Relaxed structures: C2/m TaSb2(001) on Ia-3 In2O3(110)

8 cells of TaSb2(001) on 2 of In2O3(110), with [100] along [001]; the film is strained by −0.9% and −2.3% in the plane and +1.2% along its normal. The learned potential PET-MAD placed the film on the substrate, for up to three pairs of terminations. DFT then relaxed up to 6 Å on each side of the interface, with the rest of the substrate held and the rest of the film rigid, and the same atoms of each slab alone.

The interface (96 In, 144 O, 64 Sb and 32 Ta atoms), relaxed in r2SCAN+rVV10:
336
Lattice="5.8603 8.2877 0 -11.7205 8.2877 0 0 0 50.4" pbc="T T F"
O 0.902 1.306 7.433
O -8.47 7.02 7.425
O 0.32 7.02 7.425
O -2.028 9.594 7.433
O -6.302 9.345 7.533
O 2.488 9.345 7.533
In -3.992 3.086 7.649
O -5.127 4.838 7.603
In -6.922 11.373 7.649
O -8.057 13.126 7.603
In -1.245 1.299 7.733
O -1.945 3.384 7.679
In -7.1 5.518 7.698
In 1.691 5.518 7.698
O -3.79 7.516 7.723
O 5 7.516 7.723
In -4.175 9.586 7.733
O -4.875 11.672 7.679
In -10.474 7.495 7.871
In -1.684 7.495 7.871
O 0.865 4.147 9.013
In -7.508 8.443 9.049
In 1.282 8.443 9.049
O -2.065 12.435 9.013
O -8.117 10.607 9.169
O 0.674 10.607 9.169
In 1.469 2.082 9.347
O -2.239 5.867 9.301
In -4.367 6.233 9.289
In -1.461 10.369 9.347
O -5.169 14.155 9.301
In -7.297 14.521 9.289
O -6.5 6.598 9.445
O 2.29 6.598 9.445
In -1.246 4.022 9.597
In -4.176 12.309 9.597
O -0.659 1.901 9.731
O -9.587 8.3 9.7
O -0.797 8.3 9.7
O -3.589 10.189 9.731
In -7.112 5.042 10.934
In 1.678 5.042 10.934
O -4.901 4.952 11.009
O -3.775 7.529 10.993
O 5.016 7.529 10.993
O -6.718 9.045 10.989
O 2.072 9.045 10.989
O -7.832 13.239 11.009
In -1.663 6.976 11.159
In -7.524 11.123 11.196
In 1.266 11.123 11.196
In -4.593 15.264 11.159
O 1.969 2.919 11.324
O -2.512 3.258 11.261
O -0.416 5.165 11.31
O -0.962 11.207 11.324
O -5.442 11.546 11.261
O -3.346 13.452 11.31
In -4.609 9.459 11.42
In 4.182 9.459 11.42
O -9.481 8.175 12.623
O -0.69 8.175 12.623
O -6.818 6.181 12.687
O 1.973 6.181 12.687
In -4.592 6.355 12.706
In 4.199 6.355 12.706
O -0.429 2.224 12.883
In -1.465 4.144 12.947
In -7.325 8.288 12.947
In 1.465 8.288 12.947
O -3.359 10.512 12.883
In -4.395 12.431 12.947
O -2.501 6.064 13.01
O -5.431 14.351 13.01
In -10.059 10.221 13.187
In -1.269 10.221 13.187
O -7.833 10.394 13.206
O 0.957 10.394 13.206
O -5.17 8.401 13.27
O 3.62 8.401 13.27
In -10.059 7.113 14.5
In -1.269 7.113 14.5
O -2.501 3.129 14.577
O -0.429 5.049 14.641
O -4.903 5.387 14.581
O -5.431 11.416 14.577
O -3.36 13.336 14.641
O -7.833 13.675 14.581
In -1.269 1.314 14.741
In -7.129 5.458 14.741
In 1.662 5.458 14.741
In -4.199 9.601 14.741
O 1.973 3.35 14.841
O -0.957 11.638 14.841
O -7.937 7.533 14.901
O 0.853 7.533 14.901
O -10.867 9.045 14.904
O -2.077 9.045 14.904
In -4.592 3.247 14.982
In -7.522 11.534 14.982
O -5.007 8.286 16.212
O 3.783 8.286 16.212
In -1.662 4.283 16.295
O -2.24 6.439 16.276
In -4.592 12.57 16.295
O -5.17 14.727 16.276
In 1.465 2.072 16.535
In -4.395 6.216 16.535
In 4.395 6.216 16.535
O -8.1 10.023 16.471
O 0.69 10.023 16.471
In -1.465 10.36 16.535
O -0.69 2.408 16.599
O -3.62 10.696 16.599
O -6.551 5.992 16.795
O 2.24 5.992 16.795
In -7.129 8.149 16.776
In 1.662 8.149 16.776
O -3.783 4.146 16.859
O -6.714 12.434 16.859
In -1.269 0.897 18.089
In -4.199 9.185 18.089
O 2.077 3.387 18.166
O -0.853 4.899 18.17
O -10.763 9.082 18.23
O -1.973 9.082 18.23
O -0.853 11.675 18.166
O -3.783 13.186 18.17
In -1.662 6.974 18.33
In -7.522 11.118 18.33
In 1.269 11.118 18.33
In -4.592 15.261 18.33
O -8.361 7.383 18.429
O 0.429 7.383 18.429
O -3.887 7.044 18.489
O 4.903 7.044 18.489
O -6.29 9.303 18.493
O 2.501 9.303 18.493
In -7.522 5.319 18.57
In 1.269 5.319 18.57
O -3.62 4.031 19.801
O -6.551 12.319 19.801
O -0.957 2.037 19.864
In 1.269 2.211 19.883
O -3.887 10.325 19.864
In -1.662 10.498 19.883
In -1.465 4.144 20.124
O -6.29 6.368 20.06
O 2.501 6.368 20.06
In -7.325 8.288 20.124
In 1.465 8.288 20.124
In -4.395 12.431 20.124
O -8.361 10.208 20.188
O 0.429 10.208 20.188
O 0.69 4.257 20.447
In -4.199 6.077 20.365
O -1.973 6.25 20.384
O -2.24 12.545 20.447
In -7.129 14.364 20.365
O -4.903 14.538 20.384
In -4.199 2.969 21.678
In -7.129 11.257 21.678
O -8.361 7.272 21.755
O 0.429 7.272 21.755
O -6.29 9.192 21.818
O 2.501 9.192 21.818
O -10.763 9.531 21.759
O -1.973 9.531 21.759
In -1.269 1.314 21.918
In -7.129 5.458 21.918
In 1.662 5.458 21.918
In -4.199 9.601 21.918
O -3.887 7.494 22.018
O 4.903 7.494 22.018
O -2.077 3.389 22.078
O -5.007 4.901 22.082
O -5.007 11.677 22.078
O -7.937 13.189 22.082
In -10.452 7.391 22.159
In -1.662 7.391 22.159
O 0.881 4.103 23.39
In 1.253 8.414 23.449
O 0.659 10.576 23.43
O -2.127 12.453 23.409
In -7.511 8.428 23.482
O -8.104 10.57 23.466
O -2.253 5.887 23.649
In -4.408 6.223 23.672
O 2.259 6.552 23.732
In -10.235 10.341 23.726
In -1.492 10.361 23.704
O -5.183 14.205 23.701
In -7.33 14.482 23.712
O -6.579 6.541 23.772
In -1.266 4.021 23.936
In -4.233 12.307 23.94
O -0.675 1.836 23.997
O -0.871 8.292 24
O -3.629 10.141 23.958
O -9.647 8.284 24.092
In 1.682 4.995 25.218
O -4.99 4.909 25.304
O -3.896 7.507 25.304
O 2.074 9.096 25.311
In -1.319 13.359 25.252
O -6.714 9.006 25.351
In 1.246 11.129 25.442
O -7.804 13.115 25.359
In -1.693 7.027 25.503
O 4.949 7.492 25.463
O -2.508 3.238 25.598
O -0.414 5.14 25.612
In -7.497 10.993 25.577
O -5.369 11.515 25.615
In -4.634 15.34 25.563
In -4.681 9.394 25.657
In 4.152 9.461 25.708
O -0.997 11.218 25.656
O -3.405 13.54 25.721
O -9.72 11.099 25.761
O 2.005 6.365 26.73
O -0.662 8.339 26.802
In -4.63 6.195 26.971
O -2.607 6.061 27.141
In 4.084 6.218 27.061
In -1.516 4.295 27.247
O -6.836 6.006 27.242
In 1.354 8.251 27.173
O -3.376 10.082 27.228
O -9.87 8.359 27.257
In -4.287 12.377 27.289
O -0.669 2.229 27.418
In -1.214 10.223 27.512
O 0.977 10.481 27.6
O -5.472 14.402 27.56
O 3.477 8.428 27.713
O -7.298 10.176 27.74
In -10.154 10.474 27.763
O -5.047 8.045 27.927
In -7.283 8.062 28.262
Sb -4.227 3.773 28.879
Sb -1.807 13.116 28.875
Sb -4.669 15.678 28.933
Sb 2.8 4.453 29.028
Sb -3.514 8.88 28.973
Sb -1.585 1.345 29.076
Sb -6.041 11.151 29.058
Sb -0.313 6.074 29.153
Ta -8.581 6.848 30.798
Ta -1.405 7.931 30.912
Ta 0.138 0.625 30.989
Ta -5.796 4.786 31.025
Ta -2.845 2.75 31.074
Ta 1.573 5.855 31.096
Ta -4.423 10.03 31.217
Ta -7.274 12.088 31.245
Sb -3.06 5.593 31.382
Sb 4.288 6.634 31.448
Sb -8.866 9.69 31.421
Sb -1.622 10.727 31.392
Sb -4.516 12.85 31.433
Sb -0.083 3.482 31.479
Sb -5.957 7.624 31.472
Sb 1.334 8.681 31.451
Sb -0.356 6.339 33.14
Sb 1.121 11.485 33.148
Sb -1.81 13.576 33.119
Sb -4.656 15.614 33.091
Sb -3.232 8.354 33.156
Sb 4.122 9.4 33.155
Sb 2.565 4.272 33.258
Sb -6.223 10.455 33.294
Ta -1.989 3.952 33.636
Ta 0.965 1.883 33.685
Ta -4.928 6.018 33.668
Ta 2.405 7.099 33.701
Ta -7.84 8.087 33.682
Ta -0.531 9.129 33.67
Ta -3.453 11.202 33.66
Ta -6.38 13.295 33.686
Sb 0 3.654 35.699
Sb -2.931 5.726 35.699
Sb 4.395 6.762 35.699
Sb -5.861 7.798 35.699
Sb 1.465 8.834 35.699
Sb -8.791 9.87 35.699
Sb -1.466 10.906 35.699
Sb -4.396 12.978 35.699
Sb 0.087 0.701 36.198
Sb -2.843 2.773 36.198
Sb -5.773 4.845 36.198
Sb 1.552 5.881 36.198
Sb -8.704 6.917 36.198
Sb -1.378 7.953 36.198
Sb -4.308 10.025 36.198
Sb -7.238 12.097 36.198
Ta -0.853 2.472 38.197
Ta -3.783 4.544 38.197
Ta 3.543 5.58 38.197
Ta -6.713 6.616 38.197
Ta 0.612 7.652 38.197
Ta -9.643 8.688 38.197
Ta -2.318 9.723 38.197
Ta -5.248 11.795 38.197
Sb 1.888 3.245 38.741
Sb -1.042 5.316 38.741
Sb -3.972 7.388 38.741
Sb 3.353 8.424 38.741
Sb -6.902 9.46 38.741
Sb 0.423 10.496 38.741
Sb -2.507 12.568 38.741
Sb -5.437 14.64 38.741
Sb 0.189 0.837 40.466
Sb -2.741 2.909 40.466
Sb -5.672 4.98 40.466
Sb 1.654 6.016 40.466
Sb -8.602 7.052 40.466
Sb -1.276 8.088 40.466
Sb -4.207 10.16 40.466
Sb -7.137 12.232 40.466
Ta 0.012 3.688 40.885
Ta -2.918 5.76 40.885
Ta 4.407 6.795 40.885
Ta -5.849 7.832 40.885
Ta 1.477 8.867 40.885
Ta -8.779 9.903 40.885
Ta -1.453 10.939 40.885
Ta -4.383 13.011 40.885
Sb 1.709 3.006 42.964
Sb -1.221 5.078 42.964
Sb -4.151 7.15 42.964
Sb 3.174 8.186 42.964
Sb -7.081 9.222 42.964
Sb 0.244 10.258 42.964
Sb -2.686 12.33 42.964
Sb -5.616 14.402 42.964

The strained slab of C2/m TaSb2(001) alone (64 Sb and 32 Ta atoms), relaxed in r2SCAN+rVV10:
96
Lattice="5.8603 8.2877 0 -11.7205 8.2877 0 0 0 28" pbc="T T F"
Sb -4.056 4.122 7.049
Sb 3.199 5.21 7.049
Sb -9.918 8.265 7.049
Sb -2.661 9.353 7.049
Sb -0.627 5.999 7.094
Sb 3.826 9.067 7.094
Sb -6.488 10.143 7.094
Sb -2.034 13.21 7.094
Ta -0.05 0.692 9.008
Ta -2.864 2.598 9.019
Ta -5.91 4.835 9.007
Ta 1.363 5.824 9.019
Ta -8.724 6.742 9.019
Ta -1.372 7.842 9.007
Ta -4.497 9.968 9.018
Ta -7.232 11.986 9.007
Sb -0.187 3.46 9.504
Sb -3.081 5.572 9.458
Sb 4.241 6.611 9.459
Sb -6.047 7.604 9.504
Sb 1.285 8.635 9.503
Sb -8.941 9.716 9.458
Sb -1.619 10.755 9.459
Sb -4.576 12.779 9.503
Sb 2.542 4.193 11.124
Sb -3.318 8.337 11.124
Sb 1.066 11.453 11.124
Sb -4.794 15.596 11.124
Sb -0.403 6.275 11.219
Sb 4.01 9.37 11.22
Sb -6.264 10.419 11.219
Sb -1.85 13.514 11.22
Ta 0.864 1.83 11.679
Ta -2.064 3.902 11.652
Ta -4.997 5.974 11.679
Ta 2.326 7.012 11.652
Ta -7.924 8.046 11.652
Ta -0.601 9.082 11.68
Ta -3.534 11.156 11.652
Ta -6.461 13.226 11.68
Sb -0.078 3.597 13.69
Sb -3.008 5.669 13.69
Sb 4.317 6.705 13.69
Sb -5.938 7.741 13.69
Sb 1.387 8.777 13.69
Sb -8.868 9.813 13.69
Sb -1.543 10.849 13.69
Sb -4.473 12.921 13.69
Sb 0.01 0.644 14.189
Sb -2.921 2.716 14.189
Sb -5.851 4.788 14.189
Sb 1.475 5.824 14.189
Sb -8.781 6.86 14.189
Sb -1.455 7.896 14.189
Sb -4.386 9.968 14.189
Sb -7.316 12.04 14.189
Ta -0.93 2.415 16.189
Ta -3.86 4.487 16.189
Ta 3.465 5.522 16.189
Ta -6.79 6.558 16.189
Ta 0.535 7.594 16.189
Ta -9.72 8.63 16.189
Ta -2.395 9.666 16.189
Ta -5.325 11.738 16.189
Sb 1.811 3.187 16.732
Sb -1.119 5.259 16.732
Sb -4.049 7.331 16.732
Sb 3.276 8.367 16.732
Sb -6.979 9.403 16.732
Sb 0.346 10.439 16.732
Sb -2.584 12.511 16.732
Sb -5.514 14.583 16.732
Sb 0.111 0.779 18.457
Sb -2.819 2.851 18.457
Sb -5.749 4.923 18.457
Sb 1.576 5.959 18.457
Sb -8.679 6.995 18.457
Sb -1.354 8.031 18.457
Sb -4.284 10.103 18.457
Sb -7.214 12.175 18.457
Ta -0.065 3.631 18.877
Ta -2.996 5.702 18.877
Ta 4.33 6.738 18.877
Ta -5.926 7.774 18.877
Ta 1.399 8.81 18.877
Ta -8.856 9.846 18.877
Ta -1.531 10.882 18.877
Ta -4.461 12.954 18.877
Sb 1.632 2.949 20.956
Sb -1.298 5.021 20.956
Sb -4.228 7.093 20.956
Sb 3.097 8.129 20.956
Sb -7.158 9.165 20.956
Sb 0.167 10.201 20.956
Sb -2.763 12.273 20.956
Sb -5.693 14.344 20.956
